Relaxed point defects in LiBO2 (Cc)

Each is one defect in a periodic cell, named by the atoms that it adds and removes. Nearby atoms may have rearranged, and its site needn't be the most stable one. Unless it was free, the lattice is the bulk crystal's, which may come from another functional.

Li in place of one O atom (B30Li31O59, charge +1), loosely relaxed in r2SCAN:
120
Lattice="-3.8647 2.9438 -8.323 8.5794 2.9438 -4.159 3.1431 -5.8877 -8.3213" pbc="T T T"
B 4.69 -0.712 -18.586
O 4.72 0.491 -17.721
O 7.409 -0.998 -17.478
Li 6.588 0.727 -17.326
B 8.701 -0.74 -16.797
Li 3.966 -2.173 -16.495
B 3.879 0.742 -16.52
O 4.416 1.951 -15.863
O 3.919 -0.447 -15.633
O -0.397 -1.965 -15.42
O 6.584 0.978 -15.414
O 8.513 -0.456 -15.346
B 5.735 2.165 -15.285
Li 5.778 -0.749 -15.225
O 1.679 -0.977 -14.828
B 0.891 -2.216 -14.721
Li 7.939 -2.196 -14.688
B 7.882 0.72 -14.72
Li 3.147 2.228 -14.457
B 3.077 -0.712 -14.434
O 3.634 -1.909 -13.777
O 5.617 2.48 -13.803
O 10.171 -2.487 -13.565
O 3.068 0.519 -13.58
O 0.725 -2.497 -13.272
O 5.81 -0.985 -13.313
O 7.717 0.464 -13.268
B 4.967 -2.184 -13.165
Li 4.976 0.745 -13.16
B 4.968 3.688 -13.164
O 7.94 -1.948 -12.765
Li 0.206 -0.811 -12.68
B 7.113 -0.734 -12.636
Li 7.148 2.129 -12.517
Li 2.408 -2.212 -12.354
B 9.343 -2.207 -12.354
B 2.253 0.812 -12.381
Li 2.404 3.707 -12.355
O 2.88 -3.948 -11.711
O 4.788 -2.464 -11.714
O 9.886 -1 -11.706
O -2.219 0.445 -11.748
O 2.857 1.969 -11.704
O 4.811 3.421 -11.719
O 9.384 -3.401 -11.474
O 2.296 -0.438 -11.52
O 6.933 -0.458 -11.184
O 5.037 1.016 -11.244
O -0.033 2.475 -11.173
B 4.205 -3.683 -11.098
Li 4.209 -0.719 -11.088
B 4.198 2.215 -11.085
Li 4.223 5.148 -11.06
Li 0.423 0.786 -11.01
O 7.163 -3.932 -10.685
O 0.118 -0.985 -10.685
O 7.175 1.943 -10.652
Li 6.346 -2.195 -10.538
B 6.332 0.729 -10.545
Li 6.375 3.691 -10.53
Li 1.618 -3.711 -10.285
B 1.555 -0.779 -10.261
Li 8.62 -0.746 -10.293
Li 1.763 2.292 -10.173
Li -1.477 0.665 -10.117
O 2.085 -1.965 -9.65
O 4.02 -3.419 -9.643
O 3.993 2.484 -9.634
O 2.089 3.989 -9.586
O 1.589 0.463 -9.422
O 4.236 -1.003 -9.17
O -2.716 1.925 -9.202
O 6.134 0.465 -9.102
O -0.846 3.414 -9.104
Li 3.455 -5.16 -9.011
B 3.42 -2.218 -9.014
Li 3.466 0.741 -8.973
B 3.417 3.709 -8.987
O 6.354 -1.949 -8.618
O -0.622 0.993 -8.566
O 6.383 3.934 -8.613
B 5.535 -0.737 -8.484
B -1.431 2.237 -8.451
Li 5.574 2.208 -8.453
Li 5.549 -3.676 -8.438
Li 0.84 -2.213 -8.19
B 0.779 0.738 -8.179
Li 7.841 0.748 -8.226
O 3.239 -2.491 -7.567
O 1.311 1.961 -7.566
O 3.247 3.419 -7.539
O 0.828 -0.464 -7.327
O 7.81 2.471 -7.329
O 3.459 1.005 -7.061
O 5.339 -0.467 -7.034
O -1.629 2.49 -7.025
B 2.637 -3.701 -6.943
Li 2.692 -0.754 -6.923
B 2.629 2.217 -6.923
O 5.588 1.947 -6.53
B 4.766 0.737 -6.4
Li 4.769 -2.159 -6.31
B 0.006 -0.742 -6.108
Li 0.077 2.205 -6.091
B 6.984 2.207 -6.119
O 2.497 -3.435 -5.476
O 0.56 -1.958 -5.489
O 7.528 0.995 -5.462
O 2.423 2.493 -5.474
O 0.054 0.452 -5.233
O 2.769 -1.06 -5.003
B 1.879 -2.234 -4.87
O 4.609 0.454 -4.944
Li 1.94 0.725 -4.855
B 4.061 -0.745 -4.319
Li 3.995 2.208 -4.29
B -0.801 0.734 -4.038
O 1.915 1 -2.93
Li 1.06 -0.688 -2.844
B 3.205 0.747 -2.233

Li in place of one O atom (B30Li31O59, charge +3), loosely relaxed in r2SCAN:
120
Lattice="-3.8647 2.9438 -8.323 8.5794 2.9438 -4.159 3.1431 -5.8877 -8.3213" pbc="T T T"
B 4.706 -0.755 -18.618
O 4.697 0.508 -17.693
O 7.394 -0.996 -17.462
Li 6.624 0.747 -17.354
B 8.706 -0.748 -16.798
B 3.723 0.391 -16.723
Li 3.955 -2.254 -16.487
O 3.991 -0.376 -15.62
O -0.371 -1.927 -15.423
O 6.647 1.05 -15.431
O 8.527 -0.49 -15.334
Li 5.881 -0.739 -15.242
B 6.194 2.303 -15.083
O 1.739 -0.986 -14.83
Li 3.771 1.935 -14.759
B 0.901 -2.226 -14.709
Li 7.922 -2.215 -14.68
B 7.986 0.686 -14.7
B 3.097 -0.737 -14.394
O 3.661 -1.922 -13.806
O 5.559 2.414 -13.85
O 3.175 0.505 -13.56
Li 2.21 2.341 -13.591
O 10.175 -2.541 -13.54
O 0.723 -2.488 -13.265
O 5.847 -1.011 -13.339
O 7.737 0.456 -13.273
B 4.988 -2.202 -13.18
B 4.949 3.698 -13.165
Li 5.069 0.673 -13.063
O 7.959 -1.963 -12.753
O 0.952 1.014 -12.77
Li 0.189 -0.768 -12.633
B 7.135 -0.751 -12.641
Li 7.228 2.178 -12.545
Li 2.416 -2.222 -12.349
B 9.357 -2.208 -12.348
B 2.341 0.706 -12.297
Li 2.48 3.813 -12.182
O 2.876 -3.944 -11.728
O 4.792 -2.465 -11.732
O 9.903 -0.993 -11.725
O -2.285 0.457 -11.722
O 2.86 1.957 -11.711
O 4.79 3.4 -11.74
O 2.396 -0.474 -11.484
O 9.425 -3.37 -11.42
O 6.917 -0.469 -11.192
O 5.024 0.998 -11.214
O -0.063 2.508 -11.175
B 4.191 -3.676 -11.106
Li 4.24 -0.755 -11.05
B 4.196 2.204 -11.073
Li 4.306 5.17 -11.047
O 7.167 -3.913 -10.668
O 0.166 -1.013 -10.7
O 7.155 1.928 -10.659
Li 6.302 -2.192 -10.59
B 6.327 0.72 -10.55
Li -0.371 0.807 -10.473
Li 6.373 3.678 -10.53
Li 8.612 -0.738 -10.361
Li 1.653 -3.721 -10.261
B 1.563 -0.745 -10.27
Li 1.65 2.229 -10.235
O 3.999 -3.402 -9.652
O 9.12 0.97 -9.656
O 2.085 -1.939 -9.628
O 3.993 2.486 -9.64
O 2.071 3.967 -9.602
O 1.564 0.473 -9.427
O -2.783 1.912 -9.178
O 4.258 -0.996 -9.146
O 6.168 0.437 -9.08
O -0.887 3.42 -9.096
Li 3.431 -5.169 -9.024
B 3.4 -2.203 -9.016
Li 3.421 0.746 -8.998
B 3.411 3.694 -8.993
O 6.368 -1.974 -8.562
O -0.656 0.99 -8.617
O 6.375 3.928 -8.617
B 5.512 -0.708 -8.462
B -1.474 2.203 -8.473
Li 5.524 2.224 -8.467
Li 5.357 -3.766 -8.399
Li 7.804 0.984 -8.343
Li 0.856 -2.205 -8.198
B 0.75 0.74 -8.194
O 3.234 -2.469 -7.565
O 1.294 1.936 -7.551
O 3.225 3.405 -7.552
O 0.787 -0.472 -7.346
O 7.817 2.486 -7.302
O 3.457 0.993 -7.079
O 5.378 -0.475 -7.005
O -1.653 2.474 -7.028
B 2.641 -3.682 -6.949
Li 2.641 -0.731 -6.921
B 2.612 2.205 -6.927
O 5.579 1.946 -6.554
Li 4.69 -2.249 -6.374
B 4.734 0.772 -6.416
B -0.016 -0.734 -6.131
Li 0.045 2.186 -6.095
B 6.968 2.188 -6.128
O 2.484 -3.402 -5.475
O 7.485 0.885 -5.513
O 2.429 2.474 -5.479
O 0.029 0.437 -5.24
O 2.679 -0.998 -4.978
B 1.86 -2.209 -4.908
O 4.6 0.48 -4.931
Li 1.862 0.752 -4.832
B 3.953 -0.712 -4.285
Li 3.954 2.213 -4.286
B -0.81 0.74 -4.038
O 1.905 1.019 -2.923
Li 1.102 -0.702 -2.752
B 3.178 0.756 -2.221

Li in place of one O atom (B30Li31O59, charge -1), loosely relaxed in r2SCAN:
120
Lattice="-3.8647 2.9438 -8.323 8.5794 2.9438 -4.159 3.1431 -5.8877 -8.3213" pbc="T T T"
Li 7.501 -0.647 -19.256
B 4.698 -0.735 -18.568
O 4.776 0.493 -17.746
O 7.272 -1.055 -17.373
Li 6.638 0.742 -17.237
B 8.467 -0.649 -16.532
B 3.976 0.8 -16.533
Li 3.924 -2.17 -16.442
O 4.453 2.035 -15.89
O 4.148 -0.35 -15.636
O -0.325 -1.827 -15.402
O 1.951 -0.891 -15.285
O 6.557 1.048 -15.295
Li 5.966 -0.757 -15.231
B 5.752 2.256 -15.207
O 8.176 -0.642 -15.084
B 1.059 -1.86 -14.694
B 3.201 -0.677 -14.566
B 7.825 0.703 -14.595
Li 7.777 -2.332 -14.538
Li 3.208 2.206 -14.411
O 3.715 -1.934 -13.9
O 5.523 2.512 -13.752
O 3.134 0.444 -13.579
Li 1.446 -3.35 -13.458
O 10.132 -2.461 -13.538
O 5.84 -1.016 -13.294
B 4.987 -2.205 -13.195
Li 5.017 0.726 -13.188
O 7.668 0.513 -13.128
B 4.942 3.715 -13.112
Li 0.195 -1.228 -12.735
O 0.911 0.963 -12.749
O 7.917 -1.961 -12.644
B 7.102 -0.725 -12.556
Li 7.059 2.227 -12.564
Li 2.493 -2.008 -12.409
B 2.301 0.718 -12.359
B 9.341 -2.209 -12.3
Li 2.4 3.694 -12.312
O 2.837 -3.914 -11.75
O 4.763 -2.468 -11.737
O 9.879 -0.997 -11.67
O -2.19 0.499 -11.668
O 2.847 1.946 -11.729
O 4.761 3.428 -11.658
O 9.406 -3.428 -11.448
O 2.392 -0.455 -11.45
O 5.014 1.011 -11.237
O -0.072 2.477 -11.186
B 4.166 -3.676 -11.105
Li 4.254 -0.729 -11.052
O 6.89 -0.457 -11.113
B 4.15 2.2 -11.078
O 7.135 -3.929 -10.65
O 0.159 -1.106 -10.676
O 7.134 1.952 -10.663
Li 6.379 -2.18 -10.57
Li -0.563 0.676 -10.599
B 6.297 0.753 -10.517
Li 6.284 3.645 -10.483
Li 1.488 -3.684 -10.374
B 1.534 -0.79 -10.273
Li 1.605 2.174 -10.255
Li 8.639 -0.727 -10.245
O 4.008 -3.412 -9.65
O 2.085 -1.984 -9.627
O 9.075 1.008 -9.585
O 3.928 2.435 -9.627
O 2.011 3.915 -9.593
O 1.554 0.416 -9.402
O 4.261 -1.019 -9.157
O 6.093 0.512 -9.067
O -2.794 1.962 -9.099
O -0.862 3.364 -9.122
B 3.405 -2.214 -8.997
Li 3.417 0.69 -8.988
B 3.326 3.641 -8.972
Li 3.433 -5.114 -8.943
Li 5.671 -3.648 -8.736
O 6.441 -1.896 -8.658
O -0.66 0.958 -8.625
B 5.56 -0.736 -8.464
O 6.318 3.873 -8.507
B -1.47 2.194 -8.436
Li 5.432 2.218 -8.391
Li 0.844 -2.208 -8.176
B 0.729 0.694 -8.202
Li 7.795 0.794 -8.187
O 1.296 1.898 -7.569
O 3.203 -2.434 -7.543
O 3.183 3.33 -7.529
O 0.786 -0.481 -7.299
O 7.837 2.481 -7.252
O 3.464 0.945 -7.068
O 5.38 -0.495 -7.007
O -1.603 2.477 -6.997
B 2.636 -3.658 -6.902
Li 2.642 -0.759 -6.871
B 2.609 2.14 -6.928
O 5.57 1.929 -6.5
Li 4.818 -2.285 -6.35
B 4.769 0.694 -6.374
Li 0.158 2.179 -6.181
B -0.046 -0.742 -6.093
B 6.964 2.216 -6.068
O 2.439 2.434 -5.462
O 2.424 -3.404 -5.442
O 7.486 1.016 -5.411
O -0.025 0.467 -5.227
O 2.669 -0.998 -4.981
O 4.582 0.439 -4.929
B 1.842 -2.208 -4.807
Li 1.84 0.708 -4.801
B 3.975 -0.764 -4.308
Li 3.977 2.156 -4.238
B -0.86 0.696 -3.989
O 1.876 1.002 -2.925
Li 1.103 -0.744 -2.678
B 3.183 0.708 -2.226

Li in place of one O atom (B30Li31O59, charge -3), loosely relaxed in r2SCAN:
120
Lattice="-3.8647 2.9438 -8.323 8.5794 2.9438 -4.159 3.1431 -5.8877 -8.3213" pbc="T T T"
B 4.681 -0.73 -18.551
O 4.732 0.498 -17.735
O 7.386 -0.963 -17.407
Li 6.497 0.683 -17.269
O 2.118 -2.297 -17.226
B 8.691 -0.729 -16.757
Li 3.939 -2.276 -16.617
B 3.916 0.714 -16.51
O 3.964 -0.575 -15.793
O 4.452 1.896 -15.848
O -0.42 -1.937 -15.425
O 6.601 0.963 -15.355
O 8.532 -0.453 -15.28
Li 5.752 -0.764 -15.195
B 5.732 2.195 -15.22
O 1.745 -1.009 -14.83
B 0.901 -2.189 -14.679
Li 7.945 -2.218 -14.665
Li 1.937 0.883 -14.67
B 7.866 0.695 -14.599
B 3.269 -0.787 -14.475
O 3.707 -2.049 -13.858
O 5.627 2.508 -13.777
O 3.466 0.324 -13.694
O 10.186 -2.467 -13.543
O 5.826 -1.048 -13.3
Li 2.948 2.012 -13.336
O 0.668 -2.47 -13.229
B 4.981 -2.243 -13.15
O 7.674 0.388 -13.181
Li 5.128 0.778 -13.135
B 5.047 3.723 -13.118
B 0.628 1.847 -12.878
O 7.917 -2.016 -12.753
Li 7.229 2.283 -12.674
B 7.087 -0.804 -12.58
B 9.317 -2.232 -12.36
Li 2.339 -2.057 -12.435
B 1.126 0.524 -12.399
Li -0.259 -1.037 -12.347
Li 2.345 3.768 -12.263
O 9.815 -0.992 -11.765
O 2.822 -3.887 -11.703
O 4.712 -2.395 -11.704
O -2.227 0.421 -11.74
O 5.045 3.487 -11.656
O 3.062 2.26 -11.577
O 2.059 -0.389 -11.519
Li 3.928 -0.412 -11.46
O 9.395 -3.39 -11.45
O 5.083 1.05 -11.197
B 4.135 -3.605 -11.077
O 6.925 -0.516 -11.14
B 4.282 2.353 -11.02
Li 4.27 5.129 -11.037
Li -0.517 0.818 -10.892
O -0.314 2.57 -10.839
O 7.197 1.936 -10.702
Li 1.476 2.034 -10.709
O 7.138 -3.881 -10.593
Li 6.215 -2.175 -10.468
B 6.342 0.733 -10.547
Li 6.478 3.683 -10.488
O 0.016 -1 -10.419
Li 8.618 -0.745 -10.253
Li 1.644 -3.651 -10.236
B 1.451 -0.686 -10.243
O 3.96 -3.331 -9.622
O 2.066 -1.888 -9.621
O 9.046 0.985 -9.605
O 2.111 3.958 -9.59
O 4.166 2.562 -9.519
O 1.576 0.51 -9.367
O -2.724 1.982 -9.152
O 4.229 -0.944 -9.131
O 6.197 0.474 -9.094
Li 3.437 0.833 -9.058
Li 3.523 -5.13 -9.04
B 3.377 -2.133 -9.007
B 3.426 3.693 -8.955
O 6.348 -1.942 -8.551
O 6.379 3.942 -8.562
B 5.547 -0.687 -8.457
O -0.619 1.09 -8.504
Li 5.641 2.191 -8.406
B -1.472 2.282 -8.404
Li 5.444 -3.59 -8.347
Li 0.815 -2.155 -8.189
B 0.773 0.793 -8.17
Li 7.854 0.704 -8.065
O 3.155 -2.487 -7.552
O 1.334 1.964 -7.483
O 3.242 3.432 -7.483
O 0.824 -0.446 -7.301
O 7.875 2.496 -7.271
O 3.502 1.031 -7.069
B 2.53 -3.737 -6.984
O 5.402 -0.404 -7.045
Li 2.716 -0.704 -6.938
B 2.652 2.206 -6.873
O -1.673 2.487 -6.934
O 5.638 1.962 -6.496
B 4.809 0.735 -6.375
B -0.009 -0.742 -6.097
Li 0.059 2.152 -6.106
B 7.038 2.199 -6.067
Li 3.89 -2.631 -5.827
O 2.293 -3.53 -5.517
O 7.551 1.022 -5.362
O 2.494 2.432 -5.396
O 0.041 0.461 -5.207
O 2.698 -1.15 -5.125
O 4.624 0.404 -4.954
B 1.806 -2.229 -4.872
Li 2.097 0.609 -4.727
Li 3.994 2.094 -4.194
B -0.786 0.749 -3.996
O 1.831 1.127 -2.857
Li 1.393 -0.734 -2.714
B 3.11 0.796 -2.058

Li in place of one O atom (B30Li31O59, charge +2, atomic moments summing to 0.5 μB), loosely relaxed in r2SCAN:
120
Lattice="-3.8647 2.9438 -8.323 8.5794 2.9438 -4.159 3.1431 -5.8877 -8.3213" pbc="T T T"
B 4.695 -0.729 -18.595
O 4.713 0.499 -17.707
O 7.392 -0.998 -17.469
Li 6.6 0.748 -17.344
B 8.7 -0.747 -16.798
B 3.829 0.62 -16.601
Li 3.962 -2.212 -16.507
O 3.971 -0.417 -15.63
O -0.377 -1.933 -15.411
O 6.651 1.03 -15.428
O 8.525 -0.481 -15.338
Li 5.842 -0.731 -15.243
B 6.066 2.268 -15.16
O 1.737 -0.988 -14.84
B 0.907 -2.219 -14.713
Li 7.915 -2.206 -14.69
B 7.97 0.703 -14.705
Li 3.8 1.981 -14.709
B 3.116 -0.733 -14.424
O 3.657 -1.924 -13.791
O 5.555 2.427 -13.845
O 3.172 0.506 -13.562
Li 2.209 2.341 -13.6
O 10.181 -2.539 -13.548
O 0.723 -2.491 -13.267
O 5.836 -1.011 -13.333
O 7.728 0.459 -13.27
B 4.982 -2.205 -13.173
B 4.95 3.685 -13.162
Li 5.065 0.678 -13.078
O 7.959 -1.961 -12.761
O 0.957 1.01 -12.783
Li 0.171 -0.765 -12.636
B 7.131 -0.751 -12.644
Li 7.2 2.181 -12.567
B 9.357 -2.202 -12.35
Li 2.412 -2.222 -12.348
B 2.347 0.702 -12.303
Li 2.465 3.807 -12.158
O 2.874 -3.952 -11.712
O 4.793 -2.476 -11.723
O 9.897 -0.985 -11.725
O -2.21 0.476 -11.716
O 2.859 1.955 -11.705
O 4.788 3.402 -11.729
O 2.393 -0.475 -11.482
O 9.414 -3.364 -11.431
O 6.927 -0.474 -11.193
O 5.027 0.992 -11.22
O -0.065 2.495 -11.186
B 4.195 -3.688 -11.095
B 4.201 2.197 -11.073
Li 4.245 -0.76 -11.049
Li 4.289 5.173 -11.047
O 7.168 -3.927 -10.682
O 0.169 -1.006 -10.703
O 7.158 1.931 -10.668
Li 6.328 -2.204 -10.555
B 6.336 0.717 -10.55
Li -0.486 0.782 -10.504
Li 6.373 3.678 -10.528
Li 1.642 -3.721 -10.258
B 1.558 -0.751 -10.265
Li 8.62 -0.742 -10.321
Li 1.627 2.215 -10.234
O 4.008 -3.407 -9.642
O 2.088 -1.95 -9.63
O 9.111 0.983 -9.634
O 4.005 2.482 -9.638
O 2.084 3.959 -9.626
O 1.577 0.466 -9.421
O -2.788 1.91 -9.176
O 4.249 -0.993 -9.148
O 6.166 0.439 -9.091
O -0.881 3.409 -9.104
Li 3.445 -5.16 -9.006
B 3.407 -2.204 -9.012
Li 3.434 0.744 -8.995
B 3.41 3.69 -8.996
O 6.351 -1.97 -8.591
O -0.655 0.987 -8.617
O 6.375 3.928 -8.612
B 5.531 -0.73 -8.469
B -1.474 2.202 -8.481
Li 5.567 2.206 -8.474
Li 5.474 -3.72 -8.437
Li 0.846 -2.201 -8.2
B 0.752 0.736 -8.199
Li 7.845 0.816 -8.248
O 3.233 -2.471 -7.561
O 1.287 1.944 -7.559
O 3.219 3.409 -7.552
O 0.792 -0.468 -7.338
O 7.813 2.46 -7.317
O 3.45 0.998 -7.081
O 5.373 -0.465 -7.006
O -1.656 2.471 -7.034
B 2.637 -3.683 -6.947
Li 2.648 -0.734 -6.93
B 2.605 2.209 -6.93
O 5.57 1.952 -6.552
Li 4.716 -2.249 -6.401
B 4.731 0.771 -6.422
B -0.019 -0.736 -6.121
Li 0.043 2.195 -6.103
B 6.963 2.185 -6.131
O 2.472 -3.401 -5.481
O 7.478 0.901 -5.495
O 2.425 2.472 -5.48
O 0.022 0.445 -5.239
O 2.683 -0.993 -4.997
B 1.859 -2.203 -4.894
O 4.6 0.479 -4.93
Li 1.86 0.749 -4.836
B 3.952 -0.719 -4.296
Li 3.96 2.216 -4.288
B -0.81 0.73 -4.034
O 1.906 1.005 -2.924
Li 1.096 -0.711 -2.753
B 3.186 0.748 -2.226

Li in place of one O atom (B30Li31O59, charge -2, atomic moments summing to 0.6 μB), loosely relaxed in r2SCAN:
120
Lattice="-3.8647 2.9438 -8.323 8.5794 2.9438 -4.159 3.1431 -5.8877 -8.3213" pbc="T T T"
B 4.67 -0.723 -18.554
O 4.758 0.502 -17.721
O 7.378 -0.973 -17.411
Li 6.514 0.682 -17.268
B 8.684 -0.736 -16.752
Li 3.953 -2.278 -16.6
B 3.919 0.718 -16.516
O 3.964 -0.57 -15.791
O 4.443 1.91 -15.813
O -0.411 -1.939 -15.403
O 8.517 -0.45 -15.276
O 6.588 0.956 -15.335
Li 5.765 -0.799 -15.216
B 5.744 2.193 -15.21
O 1.747 -0.99 -14.808
B 0.916 -2.206 -14.665
Li 7.922 -2.223 -14.639
B 7.85 0.678 -14.572
B 3.289 -0.801 -14.482
Li 1.977 0.936 -14.5
Li 0.2 0.105 -14.29
O 3.71 -2.056 -13.867
Li 3.503 2.166 -13.76
O 5.598 2.506 -13.757
O 3.515 0.331 -13.708
O 10.189 -2.443 -13.531
O 5.852 -1.102 -13.318
O 0.678 -2.472 -13.219
O 7.656 0.371 -13.161
B 4.986 -2.269 -13.149
Li 5.282 0.684 -13.15
B 5.067 3.764 -13.096
O 7.926 -2.031 -12.734
B 7.087 -0.838 -12.566
Li 7.246 2.265 -12.648
Li 2.429 -2.088 -12.376
B 1.032 0.569 -12.394
B 9.315 -2.245 -12.34
Li -0.257 -1.05 -12.288
Li 2.35 3.711 -12.342
Li 3.459 0.359 -11.881
O 2.822 -3.909 -11.698
O 4.729 -2.456 -11.729
O 9.8 -1.015 -11.707
O -2.207 0.42 -11.708
O 3.072 2.174 -11.732
O 1.873 -0.4 -11.601
O 5.009 3.51 -11.648
O 9.382 -3.426 -11.459
O 5.085 1.058 -11.23
B 4.146 -3.624 -11.081
O 6.901 -0.529 -11.134
B 4.278 2.342 -11.067
Li 4.244 5.142 -11.023
O -0.231 2.617 -10.849
O 7.206 1.915 -10.696
O 7.12 -3.841 -10.576
Li -0.552 0.872 -10.648
Li 1.543 2.147 -10.618
Li 6.127 -2.147 -10.466
B 6.321 0.715 -10.547
Li 6.471 3.67 -10.477
O -0.024 -0.995 -10.37
Li 1.641 -3.655 -10.251
B 1.411 -0.69 -10.231
Li 8.572 -0.749 -10.248
O 2.07 -1.883 -9.666
O 3.973 -3.331 -9.621
O 9.086 0.979 -9.591
O 4.097 2.537 -9.583
O 2.095 3.944 -9.606
O 1.588 0.507 -9.389
O 6.159 0.479 -9.089
O -2.697 1.991 -9.147
Li 3.533 -5.112 -9.024
B 3.382 -2.134 -9.016
O 4.231 -0.963 -9.045
Li 3.472 0.776 -9.044
B 3.411 3.681 -8.974
O -0.996 3.582 -8.902
O 6.368 -1.941 -8.556
O 6.363 3.931 -8.557
O -0.604 1.086 -8.526
Li 5.487 -3.586 -8.351
B 5.556 -0.707 -8.43
Li 5.562 2.19 -8.383
B -1.449 2.29 -8.397
Li 0.835 -2.178 -8.187
B 0.79 0.783 -8.17
Li 7.817 0.713 -8.097
O 3.116 -2.498 -7.552
O 1.353 1.945 -7.498
O 3.257 3.399 -7.506
O 0.832 -0.456 -7.303
O 7.854 2.489 -7.273
O 3.53 0.995 -7.07
B 2.522 -3.742 -6.971
O 5.467 -0.421 -6.998
Li 2.729 -0.731 -6.926
B 2.672 2.175 -6.882
O -1.653 2.482 -6.929
O 5.629 1.95 -6.44
B 4.82 0.704 -6.348
B -0.004 -0.755 -6.095
Li 0.079 2.141 -6.108
B 7.033 2.23 -6.055
O 2.359 -3.51 -5.481
O 7.586 1.07 -5.361
O 2.496 2.398 -5.418
O 0.031 0.448 -5.205
O 2.737 -1.137 -5.04
O 4.599 0.343 -4.933
B 1.825 -2.253 -4.837
Li 2.009 0.644 -4.722
B 4.19 -1.083 -4.536
Li 3.989 2.081 -4.182
B -0.801 0.741 -3.991
O 1.827 1.084 -2.836
Li 1.276 -0.727 -2.718
B 3.123 0.822 -2.057

Li in place of one O atom (B30Li31O59, charge -4, atomic moments summing to 0.6 μB), loosely relaxed in r2SCAN:
120
Lattice="-3.8647 2.9438 -8.323 8.5794 2.9438 -4.159 3.1431 -5.8877 -8.3213" pbc="T T T"
B 4.695 -0.723 -18.546
O 4.78 0.487 -17.705
O 7.41 -0.95 -17.401
Li 6.617 0.764 -17.194
B 8.719 -0.726 -16.731
B 3.931 0.688 -16.497
O 3.989 -0.609 -15.808
O 4.423 1.866 -15.794
O -0.415 -2.001 -15.314
O 8.533 -0.449 -15.269
O 6.584 0.976 -15.308
Li 5.774 -0.766 -15.217
B 5.717 2.193 -15.197
O 1.807 -1.099 -14.864
B 0.94 -2.235 -14.657
Li 7.935 -2.185 -14.665
Li 1.684 0.773 -14.654
B 7.873 0.721 -14.607
B 3.26 -0.832 -14.512
O 3.754 -2.085 -13.891
O 3.436 0.312 -13.758
Li 3.186 2.138 -13.795
O 5.58 2.496 -13.743
O 10.213 -2.443 -13.54
O 5.854 -1.096 -13.335
O 0.788 -2.522 -13.207
B 5.014 -2.285 -13.173
O 7.653 0.396 -13.177
Li 5.123 0.678 -13.105
B 5.049 3.743 -13.116
O 7.95 -2 -12.746
B 1.01 0.901 -12.661
Li 7.243 2.285 -12.704
B 7.085 -0.807 -12.592
Li 2.642 -2.244 -12.401
B 9.35 -2.224 -12.345
Li 2.395 3.77 -12.287
Li 0.781 -1.001 -12.169
Li 3.016 0.404 -11.994
O 2.846 -3.938 -11.675
O 4.809 -2.522 -11.749
O 9.86 -1.024 -11.709
O -2.338 0.442 -11.718
O 3.089 2.22 -11.695
O 5.012 3.514 -11.66
O 9.4 -3.399 -11.454
O 2.382 -1.019 -11.18
O 6.896 -0.521 -11.154
O 5.017 1.024 -11.219
B 4.166 -3.641 -11.063
B 4.29 2.342 -11.069
Li -0.47 0.759 -11.029
Li 4.241 5.13 -10.991
O -0.26 2.558 -10.852
Li 1.496 1.979 -10.733
O 7.092 1.952 -10.727
O 7.141 -3.87 -10.562
B 6.268 0.711 -10.572
Li 6.424 3.693 -10.458
Li 6.117 -2.137 -10.441
O 0.088 -1.038 -10.41
Li 8.593 -0.814 -10.251
Li 1.687 -3.576 -10.191
B 1.587 -0.895 -10.073
O 3.965 -3.343 -9.604
O 8.826 0.921 -9.614
O 4.146 2.567 -9.577
O 2.131 3.951 -9.621
O 1.644 0.432 -9.348
O 1.984 -1.979 -9.159
Li 3.534 0.724 -9.226
O -2.714 1.981 -9.161
O 6.125 0.459 -9.118
Li 3.529 -5.129 -8.975
B 3.438 3.701 -8.981
O 4.222 -1.011 -8.947
O -0.999 3.562 -8.908
B 3.389 -2.198 -8.837
O -0.595 1.081 -8.579
O 6.367 -1.957 -8.531
Li 5.61 2.201 -8.475
O 6.368 3.924 -8.526
B 5.551 -0.712 -8.41
B -1.45 2.254 -8.421
Li 5.469 -3.613 -8.348
Li 0.825 3.586 -8.321
B 0.782 0.756 -8.206
Li 0.642 -2.237 -7.983
Li 7.759 0.669 -8.031
O 1.355 1.929 -7.52
O 3.249 3.425 -7.523
O 3.339 -2.596 -7.397
O 0.727 -0.465 -7.302
O 7.909 2.493 -7.277
O 3.566 1.036 -7.165
Li 2.623 -0.677 -7.007
O 5.538 -0.327 -6.999
O -1.655 2.431 -6.953
B 2.576 -3.762 -6.871
B 2.679 2.185 -6.931
O 5.675 2.05 -6.587
B 4.855 0.848 -6.471
Li 0.067 2.125 -6.17
B -0.117 -0.752 -6.106
B 7.063 2.251 -6.094
Li 3.516 -2.272 -5.618
O 2.202 -3.48 -5.473
O 2.523 2.392 -5.464
O 7.553 1.064 -5.385
O -0.036 0.459 -5.232
O 2.309 -1.037 -5.143
O 4.618 0.674 -5.009
B 1.589 -2.193 -4.865
Li 1.925 0.671 -4.732
B 4.597 -0.654 -4.635
Li 3.905 2.199 -4.136
B -0.794 0.733 -3.988
O 1.845 1.075 -2.817
Li 1.39 -0.746 -2.736
B 3.132 0.771 -2.056
